Relaxed crystal structures

NiCr2Se4 (C2/m), relaxed in r2SCAN:
{"group": "I2/m", "cell": {"a": 6.237, "b": 3.639, "c": 11.592, "beta": 91.07}, "sites": [["Ni", "2a", 0, 0, 0], ["Cr", "4i", 0.9804, 0, 0.2598], ["Se", "4i", 0.3424, 0, 0.3672], ["Se", "4i", 0.3292, 0, 0.8805]]}
